Relaxed structures from a DFT study of an ordered monolayer of the silanetriol C6H3F5O3Si (O-H* + R-Si(OH)3 → O-Si(OH)2R* + H2O, R = pentafluorophenyl) on α-cristobalite SiO2(101) with 4.9 single silanols per nm²; 2.45 molecules per nm², 1 per cell

They can include metastable forms, forms that only their symmetry keeps from distorting, and reference structures, such as a clean host or a free molecule. Many lattices were held, and may come from another functional. Learned potentials proposed many of the starting structures, and made any amorphous part.

A free molecule (6 C, 5 F, 3 H, 3 O and 1 Si atoms), relaxed in rev-vdW-DF2:
18
pbc="F F F"
O 1.147 0.603 -2.73
Si -0.111 -0.133 -1.987
O -0.15 -1.765 -2.191
O -1.406 0.655 -2.602
C -0.013 0.034 -0.109
C -1.146 0.174 0.69
F -2.386 0.177 0.119
C -1.089 0.305 2.075
F -2.211 0.443 2.811
C 0.155 0.286 2.705
F 0.234 0.411 4.042
C 1.316 0.134 1.947
F 2.517 0.104 2.558
C 1.206 0.011 0.565
F 2.366 -0.145 -0.137
H 2.044 0.341 -2.467
H -0.199 -2.124 -3.093
H -2.273 0.487 -2.199

A free molecule (6 C, 5 F, 3 H, 3 O and 1 Si atoms), relaxed in rev-vdW-DF2:
18
pbc="F F F"
O 0.446 1.725 -2.378
Si -0.29 0.321 -1.977
O -1.881 0.385 -2.34
O 0.456 -0.877 -2.817
C -0.07 0.046 -0.115
C 1.223 0 0.409
F 2.286 0.146 -0.426
C 1.494 -0.186 1.761
F 2.761 -0.221 2.223
C 0.429 -0.34 2.649
F 0.665 -0.523 3.96
C -0.88 -0.298 2.174
F -1.911 -0.441 3.032
C -1.1 -0.104 0.812
F -2.408 -0.063 0.409
H 1.348 1.687 -2.733
H -2.525 0.423 -1.614
H -0.043 -1.682 -3.03

A slab (6 C, 5 F, 5 H, 18 O and 9 Si atoms), relaxed in rev-vdW-DF2 with the first 10 atoms held:
43
Lattice="3.7273 -3.173 0 5.4021 6.3459 0 0 0 36" pbc="T T F"
H 7.08 2.814 1
H 1.73 0.184 1.474
O 5.86 1.102 2.332
Si 6.589 2.542 2.355
Si 2.254 0.294 2.843
O 5.539 3.691 2.774
O 3.727 -0.357 2.898
Si 5.232 0.017 3.345
O 2.383 1.84 3.29
O 7.806 2.577 3.414
O 1.287 -0.498 3.898
Si 5.377 4.886 3.868
O 5.254 0.662 4.842
O 5.178 4.277 5.364
O 3.951 -0.976 6.441
Si 4.706 0.464 6.357
O 3.66 1.652 6.729
O 7.29 3.759 6.927
Si 5.821 4.458 6.851
O 0.609 -0.314 7.23
Si 3.397 -2.168 7.381
O 5.934 0.549 7.42
Si 3.489 2.82 7.86
O 4.825 3.755 7.926
O 3.443 -1.63 8.937
O 3.208 2.184 9.312
H 3.29 -2.277 9.656
H 4.092 -0.36 9.954
F 6.539 2.159 10.186
O 4.349 0.226 10.713
Si 3.559 1.656 10.821
C 6.102 2.903 11.242
F 8.357 3.653 11.489
H 5.273 -0.987 11.627
C 4.765 2.85 11.641
O 2.203 1.448 11.687
C 7.052 3.681 11.89
C 4.428 3.68 12.714
C 6.687 4.474 12.974
F 6.872 0.578 13.152
C 5.354 4.484 13.38
F 2.201 -1.136 13.613
F 4.968 5.28 14.398

A slab (6 C, 5 F, 5 H, 18 O and 9 Si atoms), relaxed in rev-vdW-DF2 with the first 10 atoms held:
43
Lattice="3.7273 -3.173 0 5.4021 6.3459 0 0 0 36" pbc="T T F"
H 7.08 2.814 1
H 1.73 0.184 1.474
O 5.86 1.102 2.332
Si 6.589 2.542 2.355
Si 2.254 0.294 2.843
O 5.539 3.691 2.774
O 3.727 -0.357 2.898
Si 5.232 0.017 3.345
O 2.383 1.84 3.29
O 7.806 2.577 3.414
O 1.286 -0.496 3.899
Si 5.378 4.886 3.862
O 5.242 0.668 4.847
O 5.196 4.242 5.344
O 4.23 -1.185 6.395
Si 4.856 0.318 6.39
O 7.453 3.666 6.694
Si 5.957 4.303 6.783
O 3.752 1.35 6.993
Si 3.521 -2.324 7.302
O 0.725 -0.492 7.277
O 6.179 0.44 7.327
Si 3.649 2.691 7.931
O 5.066 3.496 7.866
O 3.431 -1.899 8.855
H 1.312 -0.284 9.379
O 3.257 2.385 9.484
H 3.748 1.651 9.946
Si 3.249 -1.056 10.248
O 1.836 -0.244 10.202
H 5.379 -0.19 10.256
O 4.431 0.073 10.384
F 6.625 3.124 10.664
C 3.2 -2.304 11.636
C 7.612 3.057 11.604
F 6.626 1.033 12.394
C 7.598 1.964 12.465
C 4.195 -2.459 12.602
F 1.494 1.593 12.677
C 4.896 5.01 13.402
C 0.496 -0.369 13.476
F 4.928 3.947 14.227
F 1.499 -0.513 14.368

A slab (6 C, 5 F, 5 H, 18 O and 9 Si atoms), relaxed in rev-vdW-DF2 with the first 10 atoms held:
43
Lattice="3.7273 -3.173 0 5.4021 6.3459 0 0 0 36" pbc="T T F"
H 7.08 2.814 1
H 1.73 0.184 1.474
O 5.86 1.102 2.332
Si 6.589 2.542 2.355
Si 2.254 0.294 2.843
O 5.539 3.691 2.774
O 3.727 -0.357 2.898
Si 5.232 0.017 3.345
O 2.383 1.84 3.29
O 7.806 2.577 3.414
O 1.286 -0.496 3.9
Si 5.378 4.886 3.863
O 5.246 0.663 4.849
O 5.195 4.245 5.346
O 4.327 -1.242 6.4
Si 4.919 0.273 6.396
O 7.491 3.689 6.624
Si 5.983 4.283 6.77
O 3.808 1.264 7.05
Si 3.539 -2.341 7.293
O 0.707 -0.53 7.321
O 6.271 0.396 7.291
O 5.15 3.407 7.847
Si 3.714 2.64 7.934
O 3.37 -1.877 8.83
H 1.244 -0.302 9.472
O 3.308 2.385 9.492
H 3.772 1.647 9.966
Si 3.221 -1.049 10.226
H 5.402 -0.309 10.22
O 1.898 -0.09 10.165
F 4.642 5.274 10.289
O 4.476 -0.01 10.424
C 8.358 2.693 11.515
C 3.023 -2.264 11.64
F 4.546 3.672 12.448
C 4.564 5.013 12.613
C 2.949 -1.764 12.942
F 2.969 -0.419 13.139
C 8.245 2.382 13.897
C 8.262 3.767 14.067
F 4.452 4.744 14.966
F 2.791 -2.053 15.305

A slab (4 H, 16 O and 8 Si atoms), relaxed in rev-vdW-DF2 with the first 10 atoms held:
28
Lattice="3.7273 -3.173 0 5.4021 6.3459 0 0 0 36" pbc="T T F"
H 7.08 2.814 1
H 1.73 0.184 1.474
O 5.86 1.102 2.332
Si 6.589 2.542 2.355
Si 2.254 0.294 2.843
O 5.539 3.691 2.774
O 3.727 -0.357 2.898
Si 5.232 0.017 3.345
O 2.383 1.84 3.29
O 7.806 2.577 3.414
O 1.288 -0.499 3.896
Si 5.378 4.887 3.88
O 5.246 0.669 4.835
O 5.175 4.313 5.393
O 3.779 -1.013 6.264
Si 4.553 0.426 6.28
O 3.511 1.634 6.602
Si 5.648 4.514 6.946
O 7.125 3.888 7.201
O 0.389 -0.258 7.338
Si 3.274 -2.044 7.437
O 5.711 0.476 7.429
Si 3.291 2.742 7.786
O 4.586 3.724 7.901
O 3.508 -1.319 8.896
H 4.429 -1.358 9.238
O 2.902 1.983 9.193
H 3.249 1.08 9.335
